Relaxed structures from a DFT study of interstitial Si at the Si core of the Frank partial of vacancy type in SiC (P63mc)

They can include metastable forms and reference structures, such as a clean host or a free molecule. Learned potentials proposed many of the starting structures, and made any amorphous part.

The defect in the dipole's cell (C360Si361, charge +1, net moment 1 μB), relaxed in r2SCAN:
721
Lattice="15.9459 -19.0004 0.0069 16.0182 19.0004 0.1043 0 0 12.3107" pbc="T T T"
Si 21.266 -10.886 0.048
C 15.932 -9.08 0.034
Si 14.172 -8.373 0.028
Si 19.468 -8.44 0.05
C 14.185 -6.495 0.049
C 21.25 -8.998 0.055
Si 24.8 -8.043 0.074
C 19.471 -6.552 0.065
C 24.801 -6.172 0.076
Si 15.968 -5.936 0.063
Si 21.224 -5.874 0.073
C 16.011 -4.065 0.091
C 21.235 -4.007 0.085
C 10.701 -3.711 0.064
Si 17.768 -3.444 0.093
Si 12.537 -3.339 0.093
Si 22.97 -3.323 0.087
C 17.835 -1.571 0.121
C 23.129 -1.424 0.094
Si 16.102 -0.936 0.134
Si 21.32 -0.91 0.103
C 16.106 0.929 0.15
C 21.239 0.914 0.087
Si 19.513 1.548 0.107
C 8.989 2.869 0.118
C 24.701 3.095 0.132
C 14.285 3.413 0.144
C 19.48 3.419 0.113
Si 10.731 3.751 0.146
Si 21.238 3.986 0.113
Si 16.023 4.058 0.128
C 10.69 5.611 0.112
Si 7.123 5.75 0.068
C 21.274 5.847 0.099
C 16.007 5.932 0.109
Si 23.072 6.334 0.104
Si 12.458 6.379 0.112
Si 17.769 6.57 0.102
C 7.13 7.659 0.068
C 12.47 8.259 0.096
C 17.769 8.462 0.089
Si 10.663 8.687 0.089
Si 15.993 9.078 0.09
C 10.666 10.572 0.074
C 12.676 -1.513 0.166
Si 10.969 -0.868 0.221
Si 14.373 1.552 0.181
C 11.035 0.921 0.279
Si 9.217 1.027 0.392
Si 24.227 1.311 0.391
Si 6.366 0.228 1.228
C 7.997 -3.323 1.412
Si 4.468 -2.309 1.431
C 4.509 -0.359 1.358
C 16.798 -16.756 1.49
C 18.626 -14.202 1.53
C 13.242 -14.045 1.523
Si 15.04 -13.493 1.529
C 9.733 -11.106 1.533
Si 13.287 -10.829 1.547
C 7.945 -8.39 1.514
Si 11.51 -8.153 1.547
C 6.165 -5.679 1.486
Si 7.969 -5.229 1.471
C 2.64 -2.906 1.462
Si 0.813 0.322 1.45
C 6.358 2.287 1.485
Si 2.68 2.877 1.482
Si 20.414 -13.519 1.554
C 15.045 -11.576 1.552
C 20.404 -11.589 1.579
Si 18.609 -11 1.567
C 18.595 -9.1 1.583
C 13.262 -8.938 1.561
C 23.925 -8.746 1.609
Si 16.824 -8.462 1.578
Si 22.116 -8.31 1.599
C 16.834 -6.573 1.598
C 22.113 -6.442 1.608
C 11.511 -6.271 1.56
Si 18.598 -5.943 1.606
Si 13.328 -5.837 1.589
Si 23.86 -5.719 1.612
C 18.63 -4.069 1.625
C 13.383 -3.988 1.628
C 23.836 -3.899 1.617
Si 15.162 -3.422 1.633
Si 20.377 -3.409 1.624
Si 9.813 -3.013 1.606
Si 25.486 -2.976 1.617
C 29.115 -2.932 1.6
C 20.469 -1.548 1.638
Si 24.22 -1.106 1.626
Si 18.707 -0.939 1.648
C 30.911 -0.311 1.577
C 25.335 0.42 1.647
Si 27.217 0.523 1.587
Si 22.168 1.515 1.627
C 27.384 2.51 1.616
Si 29.202 3.021 1.611
Si 8.041 3.312 1.632
C 8.034 5.224 1.619
C 23.932 5.651 1.643
C 18.638 5.929 1.643
Si 25.757 5.995 1.629
Si 9.78 6.103 1.644
Si 15.124 6.539 1.647
Si 20.412 6.506 1.637
C 9.8 7.989 1.63
Si 7.984 8.375 1.61
C 15.124 8.425 1.632
C 20.417 8.388 1.626
Si 23.996 8.722 1.629
Si 13.331 8.945 1.632
Si 18.656 9.075 1.626
C 13.321 10.847 1.617
C 18.643 10.973 1.613
Si 11.513 11.304 1.614
Si 22.203 11.411 1.612
Si 16.862 11.631 1.613
C 11.497 13.224 1.609
C 16.847 13.552 1.599
Si 13.223 14.091 1.603
Si 18.646 14.169 1.59
Si 14.986 16.752 1.583
C 15.25 -1.558 1.668
Si 13.528 -0.915 1.702
C 13.553 0.927 1.73
C 18.688 0.926 1.661
Si 16.947 1.562 1.679
C 11.674 3.326 1.696
C 16.887 3.439 1.666
C 22.082 3.371 1.651
Si 23.874 3.806 1.659
Si 13.404 3.994 1.681
Si 18.632 4.053 1.654
C 13.37 5.846 1.654
C 9.943 -1.179 1.79
Si 11.817 1.51 1.792
C 8.76 -0.07 2.043
C 7.285 -0.564 2.615
Si 7.183 -2.515 2.907
Si 3.587 0.304 2.928
C 14.06 -16.696 3.039
Si 15.893 -16.099 3.036
C 8.829 -5.955 3.029
Si 5.316 -4.952 3.018
C 5.351 -3.008 2.979
C 1.744 -0.328 2.971
C 3.601 2.237 3.011
Si 5.416 2.909 3.033
C 15.923 -14.176 3.063
Si 17.722 -13.558 3.073
Si 12.39 -13.303 3.065
C 17.72 -11.64 3.1
C 12.387 -11.391 3.083
Si 15.944 -10.974 3.094
Si 21.266 -10.886 3.126
Si 10.639 -10.575 3.074
C 15.932 -9.079 3.111
C 21.25 -8.998 3.132
C 10.598 -8.685 3.081
Si 14.173 -8.372 3.105
Si 19.469 -8.44 3.126
Si 24.8 -8.042 3.149
Si 8.846 -7.854 3.053
C 19.472 -6.551 3.143
C 14.185 -6.494 3.126
C 24.802 -6.172 3.149
Si 15.968 -5.936 3.139
Si 21.225 -5.874 3.146
Si 10.655 -5.576 3.099
C 10.701 -3.711 3.142
Si 28.171 -2.326 3.14
C 28.094 -0.275 3.128
Si 29.993 0.353 3.122
Si 24.548 1.235 3.147
C 5.391 4.873 3.085
Si 7.123 5.75 3.146
C 7.13 7.659 3.147
Si 19.541 11.583 3.149
C 14.151 13.497 3.143
C 19.532 13.502 3.132
Si 15.938 14.185 3.135
C 15.917 16.113 3.118
Si 17.745 16.748 3.102
Si 26.519 -5.258 3.153
C 16.012 -4.065 3.165
C 21.239 -4.008 3.158
Si 17.769 -3.444 3.163
Si 12.536 -3.339 3.17
Si 22.976 -3.329 3.15
C 26.488 -3.323 3.158
C 17.837 -1.57 3.176
C 12.676 -1.513 3.245
C 23.138 -1.433 3.155
Si 16.103 -0.937 3.2
Si 21.338 -0.915 3.166
C 16.108 0.929 3.219
C 21.289 0.914 3.196
Si 19.536 1.549 3.197
C 8.989 2.869 3.195
C 24.713 3.083 3.185
Si 26.557 3.319 3.157
C 14.286 3.413 3.222
C 19.484 3.419 3.194
Si 10.73 3.751 3.224
Si 21.238 3.992 3.184
Si 16.024 4.058 3.205
C 26.61 5.241 3.165
C 10.689 5.611 3.19
C 16.007 5.932 3.188
C 21.273 5.852 3.179
Si 23.071 6.337 3.172
Si 12.458 6.38 3.19
Si 17.769 6.57 3.18
C 23.076 8.206 3.167
C 12.47 8.259 3.174
C 17.768 8.462 3.167
Si 10.663 8.687 3.168
Si 21.321 8.953 3.165
Si 15.993 9.079 3.168
C 10.666 10.572 3.155
C 21.304 10.843 3.153
C 15.976 10.982 3.155
Si 14.178 11.555 3.153
Si 10.969 -0.868 3.299
Si 14.374 1.552 3.255
C 11.035 0.921 3.356
Si 9.217 1.027 3.469
Si 6.365 0.228 4.305
C 4.507 -0.359 4.433
Si 7.969 -5.229 4.549
C 7.997 -3.323 4.49
C 2.64 -2.905 4.537
Si 4.468 -2.308 4.507
Si 0.833 0.323 4.52
C 16.806 -16.753 4.566
C 18.629 -14.199 4.607
C 13.243 -14.044 4.601
Si 15.042 -13.491 4.606
Si 20.416 -13.517 4.632
C 15.045 -11.575 4.629
C 9.734 -11.106 4.612
Si 18.61 -10.999 4.644
Si 13.287 -10.828 4.625
C 13.262 -8.937 4.639
C 7.945 -8.392 4.593
Si 11.51 -8.154 4.625
C 11.512 -6.271 4.638
C 6.165 -5.68 4.564
C 30.955 -0.308 4.639
C 6.358 2.287 4.562
Si 2.684 2.879 4.559
C 20.406 -11.586 4.657
C 18.595 -9.1 4.659
C 23.926 -8.738 4.689
Si 16.824 -8.463 4.656
Si 22.115 -8.309 4.675
C 16.832 -6.574 4.675
C 22.111 -6.441 4.685
Si 18.594 -5.947 4.682
Si 13.329 -5.837 4.667
Si 23.861 -5.726 4.681
C 18.621 -4.074 4.699
C 13.384 -3.987 4.705
C 23.84 -3.912 4.684
Si 15.164 -3.422 4.708
Si 20.362 -3.421 4.688
Si 9.813 -3.013 4.684
Si 25.476 -2.967 4.688
C 29.128 -2.933 4.675
C 15.256 -1.557 4.742
C 20.424 -1.56 4.676
Si 24.199 -1.107 4.679
Si 18.678 -0.941 4.707
C 25.326 0.411 4.733
Si 27.244 0.528 4.678
C 18.672 0.924 4.73
C 27.387 2.51 4.691
Si 29.211 3.024 4.686
Si 8.041 3.312 4.709
C 16.886 3.439 4.744
C 22.088 3.364 4.72
Si 23.876 3.816 4.702
Si 18.632 4.054 4.731
C 8.034 5.224 4.697
C 23.934 5.652 4.705
C 13.369 5.847 4.732
C 18.638 5.929 4.721
Si 25.76 5.997 4.706
Si 9.779 6.103 4.722
Si 15.123 6.54 4.724
Si 20.414 6.502 4.717
C 9.799 7.99 4.708
Si 7.985 8.379 4.689
C 15.122 8.427 4.71
C 20.418 8.384 4.707
Si 23.995 8.719 4.706
Si 13.329 8.948 4.709
Si 18.656 9.074 4.704
C 13.317 10.852 4.695
C 18.644 10.972 4.691
Si 11.51 11.311 4.695
Si 22.203 11.41 4.69
Si 16.862 11.631 4.69
C 11.492 13.243 4.695
C 16.847 13.553 4.675
Si 13.229 14.093 4.681
Si 18.646 14.17 4.667
Si 15.002 16.753 4.656
Si 13.532 -0.915 4.778
C 13.554 0.927 4.805
Si 22.166 1.512 4.761
Si 16.936 1.563 4.751
C 11.674 3.326 4.773
Si 13.403 3.994 4.758
C 9.943 -1.179 4.868
Si 11.817 1.51 4.868
C 8.76 -0.069 5.12
C 7.284 -0.563 5.693
Si 7.183 -2.514 5.984
C 1.754 -0.325 6.049
Si 3.591 0.306 6.006
Si 24.291 1.335 5.96
C 14.078 -16.69 6.115
Si 15.907 -16.092 6.113
C 15.929 -14.171 6.14
Si 17.726 -13.555 6.15
Si 12.388 -13.305 6.142
Si 8.846 -7.855 6.131
C 8.829 -5.956 6.106
Si 5.316 -4.952 6.096
C 5.35 -3.007 6.056
C 23.002 -1.513 6.127
C 3.604 2.239 6.088
Si 5.417 2.91 6.111
C 17.722 -11.638 6.177
C 12.385 -11.393 6.161
Si 15.945 -10.973 6.172
Si 21.267 -10.882 6.205
Si 10.638 -10.577 6.154
C 15.932 -9.079 6.189
C 21.251 -8.99 6.213
C 10.598 -8.686 6.159
Si 14.173 -8.372 6.183
Si 19.466 -8.442 6.205
Si 24.796 -8.029 6.233
C 19.466 -6.556 6.221
C 14.185 -6.494 6.204
C 24.795 -6.145 6.237
Si 15.967 -5.936 6.216
Si 21.216 -5.883 6.222
Si 10.655 -5.576 6.176
Si 26.515 -5.244 6.24
C 16.011 -4.066 6.243
C 21.217 -4.024 6.232
C 10.702 -3.711 6.219
Si 17.768 -3.445 6.241
Si 22.941 -3.37 6.19
Si 12.538 -3.339 6.248
C 26.479 -3.253 6.247
Si 28.213 -2.316 6.213
Si 21.225 -0.937 6.207
C 28.219 -0.268 6.159
Si 30.072 0.359 6.177
C 24.701 3.097 6.236
Si 26.55 3.305 6.223
C 5.392 4.875 6.163
C 26.608 5.228 6.245
Si 7.123 5.751 6.224
Si 23.075 6.321 6.25
C 7.13 7.661 6.224
C 23.077 8.194 6.245
C 17.768 8.462 6.245
Si 10.66 8.691 6.245
Si 21.322 8.95 6.242
Si 15.992 9.079 6.245
C 10.661 10.58 6.232
C 21.305 10.841 6.23
C 15.976 10.983 6.232
Si 14.179 11.556 6.231
Si 19.541 11.582 6.227
C 14.155 13.498 6.22
C 19.532 13.503 6.209
Si 15.942 14.186 6.213
C 15.925 16.115 6.196
Si 17.751 16.75 6.179
C 17.84 -1.571 6.256
C 12.679 -1.512 6.321
Si 16.102 -0.937 6.279
C 16.102 0.929 6.295
C 21.212 0.894 6.265
Si 19.485 1.548 6.274
Si 14.37 1.552 6.331
C 8.989 2.869 6.273
C 14.284 3.413 6.299
C 19.483 3.416 6.273
Si 10.73 3.751 6.301
Si 21.246 3.973 6.261
Si 16.022 4.059 6.282
C 10.689 5.612 6.268
C 21.278 5.834 6.261
C 16.006 5.933 6.265
Si 12.456 6.382 6.267
Si 17.767 6.57 6.258
C 12.467 8.263 6.251
Si 10.971 -0.868 6.376
C 11.035 0.921 6.434
Si 9.217 1.027 6.547
Si 6.366 0.228 7.384
C 4.508 -0.358 7.513
C 16.812 -16.75 7.646
C 6.165 -5.68 7.642
Si 7.969 -5.229 7.627
C 7.997 -3.322 7.568
C 2.641 -2.904 7.616
Si 4.469 -2.307 7.586
Si 0.845 0.326 7.603
C 6.358 2.287 7.64
Si 2.688 2.881 7.638
C 18.631 -14.198 7.685
C 13.248 -14.039 7.678
Si 15.048 -13.487 7.684
Si 20.417 -13.516 7.709
C 15.046 -11.573 7.707
C 20.406 -11.586 7.734
C 9.73 -11.115 7.689
Si 18.61 -10.999 7.722
Si 13.287 -10.829 7.703
C 18.594 -9.101 7.738
C 13.262 -8.938 7.716
Si 16.822 -8.464 7.734
C 7.945 -8.395 7.67
Si 11.51 -8.153 7.703
C 11.512 -6.271 7.716
Si 13.329 -5.837 7.745
C 30.973 -0.302 7.727
Si 27.564 0.554 7.712
C 23.917 0.718 7.749
Si 18.647 14.171 7.745
Si 15.016 16.758 7.737
C 23.925 -8.736 7.765
Si 22.12 -8.296 7.755
C 16.83 -6.575 7.754
C 22.12 -6.414 7.765
Si 18.591 -5.948 7.761
Si 23.87 -5.675 7.772
C 18.618 -4.075 7.779
C 13.385 -3.987 7.783
C 23.842 -3.795 7.778
Si 15.164 -3.422 7.787
Si 20.36 -3.428 7.778
Si 9.813 -3.013 7.761
Si 25.506 -2.91 7.786
C 29.141 -2.93 7.754
C 15.257 -1.557 7.822
C 20.433 -1.564 7.787
Si 23.57 -1.101 7.763
Si 18.674 -0.942 7.8
C 18.648 0.922 7.812
Si 22.037 1.45 7.814
Si 16.921 1.562 7.832
C 27.398 2.513 7.763
Si 29.235 3.04 7.766
Si 8.041 3.312 7.787
C 22.102 3.294 7.804
C 16.883 3.439 7.821
Si 23.883 3.776 7.795
Si 13.402 3.995 7.835
Si 18.629 4.055 7.81
C 8.034 5.225 7.774
C 23.93 5.622 7.788
C 13.369 5.847 7.809
C 18.638 5.928 7.798
Si 25.756 5.986 7.785
Si 9.779 6.104 7.799
Si 15.122 6.54 7.802
Si 20.414 6.499 7.793
C 9.798 7.992 7.785
Si 7.983 8.38 7.766
C 15.121 8.428 7.787
C 20.418 8.382 7.782
Si 23.994 8.715 7.783
Si 13.328 8.948 7.787
Si 18.656 9.073 7.781
C 13.318 10.853 7.772
C 18.644 10.972 7.768
Si 11.511 11.313 7.77
Si 22.203 11.41 7.767
Si 16.863 11.631 7.768
C 11.496 13.244 7.766
C 16.848 13.554 7.754
Si 13.235 14.093 7.758
C 9.944 -1.179 7.946
Si 13.532 -0.915 7.856
C 13.553 0.927 7.883
Si 11.817 1.51 7.946
C 11.673 3.326 7.851
C 8.761 -0.069 8.198
Si 25.571 -0.218 8.34
C 7.286 -0.563 8.771
C 5.351 -3.007 9.134
Si 7.183 -2.514 9.062
C 1.752 -0.324 9.135
Si 3.591 0.306 9.088
C 14.081 -16.687 9.196
Si 15.908 -16.089 9.193
C 15.93 -14.17 9.219
Si 17.727 -13.554 9.229
Si 12.388 -13.305 9.221
C 12.385 -11.394 9.238
Si 10.638 -10.578 9.229
C 10.598 -8.687 9.235
Si 8.846 -7.856 9.207
C 8.829 -5.956 9.183
Si 5.316 -4.952 9.174
C 3.604 2.239 9.168
Si 5.417 2.91 9.189
C 5.392 4.875 9.24
C 17.722 -11.637 9.255
Si 15.945 -10.974 9.251
Si 21.267 -10.883 9.28
C 15.931 -9.08 9.268
C 21.251 -8.991 9.285
Si 14.172 -8.373 9.261
Si 19.465 -8.443 9.282
Si 24.797 -8.029 9.303
C 19.464 -6.557 9.298
C 14.185 -6.495 9.282
C 24.797 -6.145 9.304
Si 15.967 -5.937 9.295
Si 21.213 -5.884 9.308
Si 10.655 -5.576 9.254
Si 26.519 -5.244 9.309
C 16.01 -4.066 9.322
C 21.21 -4.026 9.32
C 10.702 -3.711 9.297
Si 17.768 -3.446 9.324
Si 12.538 -3.338 9.326
C 26.487 -3.255 9.315
Si 28.234 -2.319 9.3
C 17.839 -1.572 9.345
C 28.287 -0.256 9.292
Si 30.097 0.361 9.29
C 21.195 0.888 9.35
Si 26.549 3.304 9.326
C 19.482 3.415 9.347
Si 21.247 3.967 9.348
C 26.61 5.227 9.318
C 10.689 5.612 9.345
Si 7.123 5.751 9.301
C 21.278 5.83 9.329
C 16.006 5.933 9.342
Si 23.075 6.319 9.329
Si 12.456 6.381 9.345
Si 17.767 6.57 9.335
C 7.13 7.661 9.301
C 23.077 8.193 9.321
C 12.467 8.263 9.329
C 17.768 8.462 9.322
Si 10.66 8.69 9.322
Si 21.323 8.95 9.318
Si 15.992 9.079 9.323
C 10.661 10.58 9.307
C 21.305 10.84 9.307
C 15.976 10.983 9.309
Si 14.18 11.556 9.309
Si 19.541 11.582 9.304
C 14.156 13.498 9.299
C 19.532 13.503 9.287
Si 15.942 14.186 9.292
C 15.925 16.116 9.279
Si 17.751 16.75 9.261
Si 22.93 -3.363 9.359
C 12.679 -1.512 9.4
C 22.972 -1.509 9.413
Si 16.102 -0.936 9.362
Si 21.211 -0.942 9.375
C 16.098 0.929 9.378
Si 19.475 1.546 9.352
Si 14.368 1.552 9.412
C 8.989 2.869 9.351
C 24.7 3.127 9.366
C 14.283 3.413 9.377
Si 10.73 3.751 9.379
Si 16.021 4.059 9.36
Si 10.971 -0.868 9.455
C 11.036 0.921 9.512
Si 9.218 1.027 9.625
Si 24.202 1.404 9.625
C 25.465 0.16 10.176
Si 6.365 0.228 10.462
C 7.997 -3.323 10.645
C 4.508 -0.358 10.593
C 16.808 -16.752 10.726
C 7.945 -8.394 10.746
C 6.165 -5.68 10.719
Si 7.969 -5.229 10.704
C 2.64 -2.905 10.696
Si 4.468 -2.308 10.664
Si 0.838 0.324 10.694
C 6.358 2.287 10.718
Si 2.685 2.88 10.717
C 18.63 -14.199 10.763
C 13.239 -14.049 10.755
Si 15.04 -13.493 10.762
Si 20.416 -13.516 10.787
C 15.043 -11.577 10.784
C 20.405 -11.586 10.811
C 9.735 -11.108 10.766
Si 18.61 -10.999 10.801
Si 13.286 -10.83 10.781
C 18.594 -9.1 10.816
C 13.262 -8.938 10.794
C 23.925 -8.738 10.84
Si 16.823 -8.464 10.812
Si 22.114 -8.31 10.833
Si 11.51 -8.154 10.78
C 16.83 -6.575 10.832
C 22.109 -6.442 10.843
C 11.512 -6.272 10.793
Si 18.592 -5.948 10.84
Si 13.329 -5.837 10.823
Si 9.813 -3.013 10.839
C 29.135 -2.934 10.841
C 30.965 -0.307 10.829
Si 27.284 0.516 10.752
C 27.37 2.491 10.848
Si 29.205 3.018 10.845
Si 7.984 8.379 10.842
C 13.318 10.851 10.85
C 18.644 10.972 10.846
Si 11.511 11.309 10.844
Si 22.203 11.41 10.844
Si 16.863 11.631 10.846
C 11.496 13.239 10.836
C 16.848 13.553 10.833
Si 13.232 14.091 10.838
Si 18.647 14.17 10.823
Si 15.008 16.754 10.823
Si 23.858 -5.725 10.856
C 18.617 -4.076 10.86
C 13.384 -3.987 10.861
C 23.829 -3.911 10.862
Si 15.164 -3.422 10.867
Si 20.356 -3.422 10.87
Si 25.459 -2.962 10.871
C 15.257 -1.557 10.903
C 20.412 -1.565 10.906
Si 24.179 -1.084 10.855
Si 13.532 -0.915 10.936
Si 18.671 -0.941 10.897
C 18.652 0.923 10.894
Si 22.167 1.492 10.852
Si 16.925 1.563 10.912
Si 8.041 3.312 10.865
C 11.674 3.326 10.929
C 16.883 3.44 10.898
C 22.093 3.352 10.889
Si 23.874 3.825 10.913
Si 13.403 3.994 10.914
Si 18.63 4.055 10.888
C 8.034 5.224 10.852
C 23.933 5.657 10.88
C 13.369 5.846 10.886
C 18.638 5.929 10.874
Si 25.761 5.994 10.866
Si 9.779 6.103 10.877
Si 15.123 6.539 10.88
Si 20.415 6.5 10.869
C 9.799 7.99 10.863
C 15.122 8.427 10.865
C 20.419 8.383 10.857
Si 23.995 8.716 10.861
Si 13.329 8.947 10.865
Si 18.657 9.073 10.858
C 9.943 -1.179 11.023
C 13.554 0.927 10.965
Si 11.818 1.51 11.026
C 8.761 -0.07 11.276
C 7.286 -0.564 11.849
Si 7.183 -2.515 12.14
C 5.351 -3.008 12.212
C 1.749 -0.327 12.217
Si 3.588 0.304 12.168
C 3.602 2.237 12.246
C 14.058 -16.698 12.272
Si 15.893 -16.1 12.269
C 15.923 -14.177 12.296
Si 17.722 -13.558 12.306
Si 12.386 -13.307 12.299
C 17.72 -11.64 12.333
C 12.386 -11.394 12.316
Si 15.944 -10.975 12.328
Si 10.639 -10.576 12.308
C 10.598 -8.685 12.313
Si 8.845 -7.855 12.285
C 8.829 -5.956 12.26
Si 10.655 -5.576 12.331
Si 5.316 -4.952 12.251
C 28.069 -0.282 12.338
Si 5.416 2.909 12.267
C 5.391 4.874 12.318
Si 17.747 16.748 12.34
Si 26.519 -5.26 12.388
C 26.487 -3.328 12.386
Si 28.167 -2.333 12.371
Si 29.995 0.353 12.351
Si 26.54 3.3 12.405
C 26.607 5.229 12.396
C 23.076 8.204 12.402
Si 21.321 8.953 12.397
C 21.304 10.842 12.385
C 15.976 10.982 12.387
Si 14.179 11.554 12.387
Si 19.541 11.583 12.382
C 14.153 13.496 12.377
C 19.532 13.502 12.365
Si 15.939 14.185 12.371
C 15.92 16.113 12.36
